Relaxed structures from a DFT study of P substituting for Al at the Σ3 (111)[1-10] symmetric tilt grain boundary in CsCl-type RhAl

They can include metastable forms and reference structures, such as a clean host or a free molecule. Learned potentials proposed many of the starting structures, and made any amorphous part.

A periodic cell (Al63PRh64), relaxed in r2SCAN:
128
Lattice="11.9142 0 0 0 11.9142 0 0 0 11.9142" pbc="T T T"
Rh 0.042 0.042 0.044
Rh 2.936 0.041 0.042
Rh 0.041 2.937 0.043
Rh 2.935 2.936 0.043
Rh 5.954 5.955 0
Rh 8.936 5.955 0
Rh 5.954 8.937 0
Rh 8.936 8.937 0
P 1.488 1.489 1.49
Al 4.523 1.489 1.49
Al 7.445 1.489 1.49
Al 10.368 1.489 1.49
Al 1.488 4.524 1.49
Al 4.463 4.464 1.49
Al 7.445 4.47 1.49
Al 10.428 4.464 1.49
Al 1.488 7.446 1.49
Al 4.47 7.446 1.49
Al 7.445 7.446 1.49
Al 10.421 7.446 1.49
Al 1.489 10.368 1.489
Al 4.463 10.428 1.489
Al 7.445 10.422 1.49
Al 10.428 10.429 1.49
Rh 0.042 0.042 2.936
Rh 2.935 0.042 2.936
Rh 0.042 2.937 2.937
Rh 2.935 2.937 2.936
Rh 5.952 2.981 2.981
Rh 8.938 2.981 2.981
Rh 2.98 5.954 2.982
Rh 5.955 5.955 2.98
Rh 8.936 5.955 2.98
Rh 11.911 5.954 2.982
Rh 2.98 8.939 2.981
Rh 5.954 8.937 2.98
Rh 8.936 8.937 2.979
Rh 11.911 8.939 2.981
Rh 5.953 11.911 2.981
Rh 8.939 11.911 2.981
Al 1.488 1.489 4.525
Al 4.463 1.489 4.464
Al 7.445 1.489 4.471
Al 10.428 1.489 4.464
Al 1.488 4.464 4.464
Al 4.459 4.46 4.461
Al 7.446 4.47 4.471
Al 10.431 4.46 4.461
Al 1.488 7.446 4.471
Al 4.47 7.446 4.471
Al 7.446 7.446 4.468
Al 10.421 7.446 4.471
Al 1.488 10.429 4.464
Al 4.46 10.432 4.461
Al 7.446 10.422 4.471
Al 10.431 10.432 4.461
Rh 5.955 0 5.956
Rh 8.936 0 5.956
Rh 2.98 2.981 5.954
Rh 5.954 2.978 5.956
Rh 8.936 2.978 5.956
Rh 11.911 2.981 5.954
Rh 2.978 5.955 5.956
Rh 5.955 5.956 5.957
Rh 8.935 5.956 5.957
Rh 11.913 5.955 5.956
Rh -0.001 8.937 5.956
Rh 2.978 8.937 5.956
Rh 5.955 8.936 5.957
Rh 8.935 8.936 5.957
Rh 2.98 11.911 5.954
Rh 11.911 11.912 5.954
Al 1.488 1.489 7.447
Al 4.469 1.489 7.447
Al 7.445 1.489 7.447
Al 10.422 1.489 7.447
Al 1.488 4.47 7.447
Al 4.47 4.47 7.447
Al 7.446 4.467 7.447
Al 10.421 4.47 7.447
Al 1.488 7.446 7.447
Al 4.467 7.446 7.447
Al 7.445 7.446 7.447
Al 10.424 7.446 7.447
Al 1.488 10.423 7.447
Al 4.47 10.422 7.447
Al 7.445 10.425 7.447
Al 10.421 10.422 7.447
Rh 5.954 0 8.938
Rh 8.936 0 8.938
Rh 2.98 2.981 8.94
Rh 5.954 2.978 8.938
Rh 8.936 2.978 8.938
Rh 11.911 2.981 8.94
Rh 2.978 5.955 8.938
Rh 5.955 5.956 8.937
Rh 8.935 5.956 8.937
Rh 11.913 5.955 8.938
Rh -0.001 8.937 8.938
Rh 2.978 8.937 8.938
Rh 5.955 8.936 8.937
Rh 8.935 8.936 8.937
Rh 2.98 11.911 8.94
Rh 11.911 11.911 8.94
Al 1.488 1.489 10.369
Al 4.463 1.489 10.43
Al 7.445 1.489 10.423
Al 10.428 1.489 10.43
Al 1.488 4.464 10.43
Al 4.459 4.46 10.433
Al 7.445 4.47 10.422
Al 10.431 4.46 10.433
Al 1.488 7.446 10.423
Al 4.47 7.446 10.423
Al 7.445 7.446 10.426
Al 10.421 7.446 10.423
Al 1.489 10.428 10.43
Al 4.46 10.432 10.433
Al 7.445 10.422 10.423
Al 10.432 10.432 10.433
Rh 5.952 2.981 11.913
Rh 8.938 2.981 11.912
Rh 2.98 5.953 11.913
Rh 11.911 5.954 11.913
Rh 2.98 8.938 11.912
Rh 11.911 8.939 11.912
Rh 5.953 11.911 11.912
Rh 8.938 11.911 11.912

A periodic cell (Al55PRh56), relaxed in r2SCAN with the first 20 atoms held:
112
Lattice="8.4246 0 0 4.2123 7.2959 0 0 0 24.8671" pbc="T T T"
Rh 2.106 1.216 0
Rh 6.318 1.216 0
Rh 4.212 4.864 0
Rh 8.425 4.864 0
Al 0 0 1.223
Al 4.212 0 1.223
Al 2.106 3.648 1.223
Al 6.318 3.648 1.223
Rh 4.212 2.432 1.934
Rh 8.425 2.432 1.934
Rh 6.318 6.08 1.934
Rh 10.531 6.08 1.934
Rh 4.212 2.432 22.933
Rh 8.425 2.432 22.933
Rh 6.318 6.08 22.933
Rh 10.531 6.08 22.933
Al 0 0 23.644
Al 4.212 0 23.644
Al 2.106 3.648 23.644
Al 6.318 3.648 23.644
Al 2.106 1.215 2.711
Al 6.318 1.216 2.71
Al 4.212 4.863 2.71
Al 8.424 4.863 2.71
Rh 2.106 3.647 3.681
Rh 6.319 3.647 3.681
Rh 4.212 7.295 3.682
Rh 8.424 7.294 3.681
Al 4.212 2.43 4.482
Al 8.424 2.43 4.479
Al 6.317 6.078 4.479
Al 10.531 6.078 4.479
Rh 2.105 1.214 5.365
Rh 6.318 1.214 5.365
Rh 4.212 4.862 5.365
Rh 8.424 4.862 5.37
Al 4.212 -0.001 6.22
Al 2.108 3.643 6.22
Al 6.315 3.643 6.22
Al 4.212 7.292 6.227
Rh 4.211 2.428 7.087
Rh 8.424 2.42 7.084
Rh 6.311 6.08 7.084
Rh 10.537 6.08 7.083
Al 2.105 1.211 7.962
Al 6.317 1.212 7.961
Al 4.212 4.859 7.961
Al 8.423 4.86 7.95
Rh 4.211 0.01 8.769
Rh 2.118 3.636 8.769
Rh 6.305 3.636 8.769
Rh 4.211 7.29 8.821
Al 8.424 2.47 9.697
Al 6.356 6.052 9.697
Al 10.492 6.053 9.696
Al 4.21 2.425 9.755
Rh 2.019 1.16 10.536
Rh 6.401 1.163 10.533
Rh 8.425 4.858 10.499
Rh 4.213 4.954 10.535
Al 4.211 0.007 11.214
Al 2.117 3.635 11.214
Al 6.308 3.636 11.214
P 12.63 7.287 11.194
Rh 4.213 2.428 12.425
Rh 8.425 2.441 12.439
Rh 6.333 6.066 12.439
Rh 10.527 6.073 12.436
Al 4.216 7.291 13.571
Al 2.111 3.64 13.659
Al 6.317 3.639 13.659
Al 8.427 7.294 13.659
Rh 8.427 4.858 14.343
Rh 2.102 1.206 14.364
Rh 6.327 1.206 14.364
Rh 4.214 4.865 14.364
Al 4.214 2.426 15.143
Al 8.426 2.423 15.141
Al 6.318 6.075 15.141
Al 10.535 6.075 15.14
Rh 2.106 3.644 16.107
Rh 6.321 3.644 16.108
Rh 4.214 7.29 16.085
Rh 8.426 7.289 16.108
Al 2.105 1.21 16.908
Al 6.322 1.21 16.908
Al 4.214 4.861 16.908
Al 8.426 4.859 16.902
Rh 4.213 2.427 17.788
Rh 8.426 2.427 17.786
Rh 6.319 6.076 17.786
Rh 10.533 6.076 17.786
Al 2.107 3.644 18.647
Al 6.319 3.645 18.647
Al 4.213 7.293 18.636
Al 8.426 7.293 18.648
Rh 2.106 1.213 19.504
Rh 6.32 1.213 19.504
Rh 4.213 4.863 19.504
Rh 8.425 4.862 19.503
Al 4.213 2.43 20.384
Al 8.425 2.43 20.385
Al 6.319 6.078 20.385
Al 10.532 6.078 20.385
Rh 2.107 3.647 21.188
Rh 6.319 3.647 21.188
Rh 4.213 7.295 21.186
Rh 8.425 7.295 21.188
Al 2.106 1.215 22.155
Al 6.319 1.216 22.155
Al 4.213 4.864 22.154
Al 8.425 4.864 22.154

A periodic cell (Al55PRh56), relaxed in r2SCAN with the first 20 atoms held:
112
Lattice="8.4246 0 0 4.2123 7.2959 0 0 0 24.8671" pbc="T T T"
Rh 2.106 1.216 0
Rh 6.318 1.216 0
Rh 4.212 4.864 0
Rh 8.425 4.864 0
Al 0 0 1.223
Al 4.212 0 1.223
Al 2.106 3.648 1.223
Al 6.318 3.648 1.223
Rh 4.212 2.432 1.934
Rh 8.425 2.432 1.934
Rh 6.318 6.08 1.934
Rh 10.531 6.08 1.934
Rh 4.212 2.432 22.933
Rh 8.425 2.432 22.933
Rh 6.318 6.08 22.933
Rh 10.531 6.08 22.933
Al 0 0 23.644
Al 4.212 0 23.644
Al 2.106 3.648 23.644
Al 6.318 3.648 23.644
Al 2.106 1.215 2.7
Al 6.318 1.216 2.7
Al 4.212 4.863 2.7
Al 8.424 4.864 2.707
Rh 4.212 0 3.673
Rh 2.107 3.646 3.673
Rh 6.318 3.646 3.673
Rh 4.212 7.295 3.669
Al 4.212 2.43 4.479
Al 8.425 2.432 4.469
Al 6.32 6.077 4.469
Al 10.529 6.077 4.469
Rh 2.098 1.209 5.34
Rh 6.327 1.209 5.339
Rh 4.212 4.871 5.338
Rh 8.424 4.861 5.355
Al 2.106 3.645 6.207
Al 6.318 3.644 6.207
Al 4.212 7.292 6.208
Al 8.425 7.292 6.207
Rh 4.212 2.427 7.018
Rh 8.424 2.427 7.066
Rh 6.317 6.075 7.065
Rh 10.532 6.076 7.064
Al 2.104 1.209 7.894
Al 6.321 1.209 7.894
Al 4.212 4.863 7.894
Al 8.424 4.859 7.947
Rh 4.214 0.017 8.739
Rh 2.126 3.633 8.739
Rh 6.295 3.63 8.741
Rh 4.213 7.291 8.772
Al 8.426 2.417 9.705
Al 6.311 6.079 9.704
Al 10.54 6.079 9.704
P 4.217 2.428 10.187
Rh 2.2 1.264 10.404
Rh 6.23 1.262 10.408
Rh 4.213 4.754 10.409
Rh 8.425 4.858 10.455
Al 6.396 3.685 11.23
Al 10.455 3.685 11.229
Al 8.426 7.203 11.227
Al 4.215 7.293 11.211
Rh 8.426 2.426 12.439
Rh 6.318 6.078 12.44
Rh 10.534 6.078 12.439
Rh 4.214 2.434 12.538
Al 4.214 0.002 13.682
Al 2.113 3.639 13.683
Al 6.314 3.639 13.684
Al 4.214 7.29 13.673
Rh 2.106 1.209 14.398
Rh 6.321 1.209 14.398
Rh 4.213 4.86 14.399
Rh 8.426 4.859 14.385
Al 4.213 2.426 15.214
Al 8.426 2.426 15.163
Al 6.319 6.075 15.163
Al 10.532 6.075 15.163
Rh 2.104 3.645 16.134
Rh 6.323 3.645 16.134
Rh 4.213 7.291 16.13
Rh 8.425 7.287 16.133
Al 2.105 1.21 16.933
Al 6.322 1.21 16.933
Al 4.213 4.862 16.934
Al 8.425 4.859 16.93
Rh 4.213 2.428 17.813
Rh 8.425 2.428 17.809
Rh 6.32 6.076 17.809
Rh 10.531 6.076 17.809
Al 2.106 3.645 18.665
Al 6.32 3.645 18.665
Al 4.213 7.293 18.663
Al 8.425 7.292 18.665
Rh 2.107 1.214 19.52
Rh 6.319 1.214 19.52
Rh 4.213 4.862 19.52
Rh 8.425 4.862 19.52
Al 4.213 2.43 20.4
Al 8.425 2.43 20.396
Al 6.319 6.078 20.396
Al 10.531 6.078 20.396
Rh 2.106 3.647 21.196
Rh 6.319 3.647 21.196
Rh 4.213 7.295 21.195
Rh 8.425 7.295 21.196
Al 2.106 1.216 22.163
Al 6.319 1.216 22.163
Al 4.212 4.864 22.163
Al 8.425 4.864 22.163

A slab (Al55PRh56), relaxed in r2SCAN with the first 20 atoms held:
112
Lattice="8.4246 0 0 4.2123 7.2959 0 0 0 36.31" pbc="T T F"
Rh 4.208 2.438 16.63
Rh 8.42 2.438 16.63
Rh 6.314 6.086 16.63
Rh 10.526 6.086 16.63
Al 4.208 0.006 17.323
Al 8.421 0.006 17.323
Al 6.314 3.654 17.323
Al 10.527 3.654 17.323
Rh 2.102 1.222 18.542
Rh 6.314 1.222 18.542
Rh 4.208 4.87 18.542
Rh 8.42 4.87 18.542
Al 4.208 0.006 19.759
Al 8.421 0.006 19.759
Al 6.314 3.654 19.759
Al 10.527 3.654 19.759
Rh 4.208 2.438 20.448
Rh 8.42 2.438 20.448
Rh 6.314 6.086 20.448
Rh 10.526 6.086 20.448
Rh 4.208 2.438 6.501
Rh 8.42 2.438 6.501
Rh 6.314 6.086 6.501
Rh 10.526 6.086 6.501
Al 4.208 0.007 7.135
Al 8.42 0.007 7.135
Al 6.314 3.655 7.135
Al 10.526 3.655 7.135
Rh 2.102 1.222 8.092
Rh 6.314 1.222 8.092
Rh 4.208 4.87 8.092
Rh 8.42 4.87 8.092
Al 4.208 2.439 8.888
Al 8.42 2.439 8.888
Al 6.314 6.087 8.888
Al 10.526 6.087 8.888
Rh 4.208 0.006 9.8
Rh 8.42 0.006 9.8
Rh 6.314 3.654 9.8
Rh 10.526 3.654 9.8
Al 2.101 1.222 10.591
Al 6.314 1.222 10.591
Al 4.208 4.87 10.591
Al 8.42 4.87 10.591
Rh 4.208 2.438 11.5
Rh 8.42 2.438 11.5
Rh 6.314 6.086 11.5
Rh 10.526 6.086 11.5
Al 4.208 0.005 12.32
Al 8.42 0.005 12.32
Al 6.314 3.653 12.32
Al 10.526 3.653 12.32
Rh 2.102 1.222 13.199
Rh 6.314 1.222 13.199
Rh 4.208 4.87 13.199
Rh 8.42 4.87 13.199
Al 4.208 2.437 14.073
Al 8.42 2.438 14.073
Al 6.314 6.085 14.073
Al 10.526 6.085 14.073
Rh 4.208 0.006 14.877
Rh 8.42 0.005 14.877
Rh 6.314 3.653 14.877
Rh 10.526 3.653 14.877
Al 2.102 1.222 15.833
Al 6.314 1.222 15.833
Al 4.208 4.87 15.833
Al 8.42 4.87 15.833
Al 2.102 1.221 21.242
Al 6.314 1.221 21.242
Al 4.208 4.87 21.242
Al 8.42 4.87 21.245
Rh 4.208 0.006 22.204
Rh 8.42 0.005 22.205
Rh 6.313 3.652 22.204
Rh 10.527 3.652 22.204
Al 4.208 2.436 23.009
Al 8.42 2.436 23.008
Al 6.314 6.084 23.007
Al 10.526 6.084 23.007
Rh 2.101 1.219 23.882
Rh 6.314 1.219 23.882
Rh 4.208 4.868 23.881
Rh 8.42 4.867 23.883
Al 4.208 0.003 24.75
Al 8.42 0.003 24.754
Al 6.314 3.651 24.751
Al 10.526 3.651 24.751
Rh 4.208 2.434 25.59
Rh 8.42 2.437 25.593
Rh 6.317 6.079 25.593
Rh 10.523 6.079 25.593
Al 2.101 1.217 26.469
Al 6.315 1.217 26.469
Al 4.208 4.867 26.469
Al 8.42 4.866 26.48
Rh 4.208 0.013 27.273
Rh 8.42 0.002 27.295
Rh 2.112 3.644 27.274
Rh 6.304 3.644 27.274
Al 8.42 2.449 28.286
Al 6.326 6.075 28.284
Al 10.514 6.075 28.284
Al 4.208 2.433 28.351
Rh 2.053 1.192 28.958
Rh 6.363 1.192 28.958
Rh 4.208 4.92 28.959
Rh 8.42 4.868 28.982
P 12.632 7.29 29.721
Al 4.208 0.012 29.799
Al 2.113 3.64 29.802
Al 6.303 3.64 29.801

A slab (Al55PRh56), relaxed in r2SCAN with the first 20 atoms held:
112
Lattice="8.4246 0 0 4.2123 7.2959 0 0 0 36.31" pbc="T T F"
Rh 4.208 2.438 16.63
Rh 8.42 2.438 16.63
Rh 6.314 6.086 16.63
Rh 10.526 6.086 16.63
Al 4.208 0.006 17.323
Al 8.421 0.006 17.323
Al 6.314 3.654 17.323
Al 10.527 3.654 17.323
Rh 2.102 1.222 18.542
Rh 6.314 1.222 18.542
Rh 4.208 4.87 18.542
Rh 8.42 4.87 18.542
Al 4.208 0.006 19.759
Al 8.421 0.006 19.759
Al 6.314 3.654 19.759
Al 10.527 3.654 19.759
Rh 4.208 2.438 20.448
Rh 8.42 2.438 20.448
Rh 6.314 6.086 20.448
Rh 10.526 6.086 20.448
Rh 4.208 2.437 6.505
Rh 8.42 2.225 6.574
Rh 6.13 6.191 6.573
Rh 10.707 6.19 6.572
Al 6.321 3.657 7.111
Al 10.519 3.656 7.111
Al 8.419 7.292 7.11
P 8.418 0.004 7.156
Rh 8.419 4.868 8.021
Rh 2.106 1.223 8.116
Rh 6.309 1.223 8.115
Rh 4.207 4.864 8.115
Al 4.207 2.437 8.884
Al 8.42 2.487 8.93
Al 6.358 6.059 8.929
Al 10.482 6.059 8.929
Rh 8.42 0.005 9.685
Rh 4.207 0.006 9.803
Rh 6.312 3.652 9.803
Rh 10.527 3.652 9.803
Al 2.095 1.217 10.599
Al 6.32 1.217 10.598
Al 4.207 4.876 10.598
Al 8.42 4.869 10.581
Rh 4.207 2.438 11.502
Rh 8.42 2.432 11.499
Rh 6.308 6.088 11.499
Rh 10.531 6.088 11.499
Al 4.207 0.007 12.323
Al 8.42 0.005 12.3
Al 6.312 3.652 12.324
Al 10.527 3.652 12.324
Rh 2.099 1.22 13.198
Rh 6.316 1.22 13.198
Rh 4.207 4.872 13.198
Rh 8.42 4.87 13.194
Al 4.208 2.437 14.075
Al 8.42 2.437 14.078
Al 6.313 6.085 14.078
Al 10.526 6.085 14.078
Rh 4.208 0.005 14.876
Rh 8.42 0.005 14.874
Rh 6.313 3.653 14.876
Rh 10.526 3.653 14.876
Al 2.101 1.222 15.836
Al 6.314 1.222 15.836
Al 4.208 4.87 15.836
Al 8.42 4.869 15.834
Al 2.102 1.222 21.247
Al 6.314 1.222 21.247
Al 4.208 4.87 21.248
Al 8.42 4.87 21.247
Rh 4.208 0.005 22.201
Rh 8.42 0.005 22.201
Rh 6.314 3.653 22.201
Rh 10.526 3.653 22.201
Al 4.208 2.437 23.013
Al 8.42 2.437 23.013
Al 6.314 6.085 23.013
Al 10.526 6.085 23.013
Rh 2.102 1.221 23.878
Rh 6.314 1.221 23.878
Rh 4.208 4.869 23.878
Rh 8.42 4.869 23.878
Al 4.208 0.005 24.754
Al 8.42 0.005 24.754
Al 6.314 3.653 24.754
Al 10.526 3.653 24.754
Rh 4.208 2.438 25.588
Rh 8.42 2.438 25.588
Rh 6.314 6.085 25.588
Rh 10.526 6.085 25.588
Al 2.102 1.222 26.476
Al 6.314 1.222 26.476
Al 4.208 4.87 26.476
Al 8.42 4.87 26.476
Rh 4.208 0.006 27.26
Rh 8.42 0.006 27.26
Rh 6.314 3.654 27.26
Rh 10.526 3.654 27.26
Al 4.208 2.438 28.317
Al 8.42 2.438 28.317
Al 6.314 6.086 28.317
Al 10.526 6.086 28.317
Rh 2.102 1.223 28.96
Rh 6.314 1.223 28.96
Rh 4.208 4.871 28.96
Rh 8.42 4.871 28.96
Al 4.208 0.006 29.819
Al 8.42 0.006 29.819
Al 6.314 3.654 29.819
Al 10.526 3.654 29.819

A slab (Al55PRh56), relaxed in r2SCAN with the first 20 atoms held:
112
Lattice="8.4246 0 0 4.2123 7.2959 0 0 0 36.31" pbc="T T F"
Rh 4.208 2.438 16.63
Rh 8.42 2.438 16.63
Rh 6.314 6.086 16.63
Rh 10.526 6.086 16.63
Al 4.208 0.006 17.323
Al 8.421 0.006 17.323
Al 6.314 3.654 17.323
Al 10.527 3.654 17.323
Rh 2.102 1.222 18.542
Rh 6.314 1.222 18.542
Rh 4.208 4.87 18.542
Rh 8.42 4.87 18.542
Al 4.208 0.006 19.759
Al 8.421 0.006 19.759
Al 6.314 3.654 19.759
Al 10.527 3.654 19.759
Rh 4.208 2.438 20.448
Rh 8.42 2.438 20.448
Rh 6.314 6.086 20.448
Rh 10.526 6.086 20.448
P 8.421 0.004 5.254
Rh 8.422 2.177 6.39
Rh 6.091 6.212 6.39
Rh 10.753 6.212 6.391
Rh 4.21 2.433 6.512
Al 6.36 3.676 7.049
Al 10.484 3.676 7.049
Al 8.422 7.246 7.048
Al 8.422 0.003 7.531
Rh 8.422 4.866 7.995
Rh 2.128 1.233 8.101
Rh 6.291 1.233 8.101
Rh 4.21 4.839 8.1
Al 8.422 2.456 8.849
Al 6.335 6.072 8.849
Al 10.509 6.072 8.849
Al 4.21 2.435 8.896
Rh 6.322 3.655 9.775
Rh 10.521 3.655 9.775
Rh 8.422 7.291 9.775
Rh 8.422 0.004 9.899
Al 2.111 1.223 10.596
Al 6.308 1.223 10.596
Al 4.209 4.859 10.595
Al 8.422 4.867 10.558
Rh 4.209 2.436 11.495
Rh 8.421 2.445 11.497
Rh 6.322 6.08 11.496
Rh 10.521 6.08 11.497
Al 6.32 3.654 12.309
Al 10.523 3.654 12.309
Al 8.421 7.295 12.309
Al 8.421 0.004 12.369
Rh 2.107 1.223 13.2
Rh 6.311 1.223 13.2
Rh 4.209 4.864 13.201
Rh 8.421 4.869 13.194
Al 4.208 2.437 14.076
Al 8.421 2.44 14.071
Al 6.318 6.083 14.071
Al 10.524 6.083 14.071
Rh 4.208 0.004 14.876
Rh 8.421 0.005 14.885
Rh 6.315 3.653 14.875
Rh 10.526 3.653 14.875
Al 2.103 1.222 15.835
Al 6.313 1.222 15.835
Al 4.208 4.868 15.835
Al 8.42 4.869 15.83
Al 2.1 1.221 21.244
Al 6.315 1.221 21.244
Al 4.208 4.872 21.244
Al 8.42 4.87 21.247
Rh 4.208 0.008 22.2
Rh 8.42 0.005 22.208
Rh 6.312 3.652 22.2
Rh 10.528 3.652 22.2
Al 4.208 2.437 23.013
Al 8.42 2.435 23.008
Al 6.312 6.086 23.008
Al 10.528 6.086 23.008
Rh 2.097 1.219 23.877
Rh 6.318 1.219 23.877
Rh 4.207 4.873 23.877
Rh 8.42 4.869 23.876
Al 4.207 0.006 24.742
Al 6.312 3.652 24.743
Al 10.527 3.652 24.743
Al 8.42 0.004 24.802
Rh 4.207 2.438 25.596
Rh 8.42 2.446 25.586
Rh 6.32 6.081 25.587
Rh 10.519 6.081 25.587
Al 2.095 1.217 26.467
Al 6.319 1.217 26.467
Al 4.207 4.875 26.468
Al 8.42 4.869 26.485
Rh 8.42 0.005 27.322
Rh 6.328 3.661 27.254
Rh 10.511 3.661 27.254
Rh 8.42 7.285 27.252
Al 4.207 2.436 28.29
Al 8.42 2.396 28.269
Al 6.277 6.105 28.267
Al 10.562 6.105 28.267
Rh 2.139 1.243 28.931
Rh 6.276 1.243 28.931
Rh 4.207 4.824 28.933
Rh 8.419 4.87 29.005
Al 4.207 0.001 29.752
Al 6.319 3.653 29.756
Al 10.519 3.653 29.756
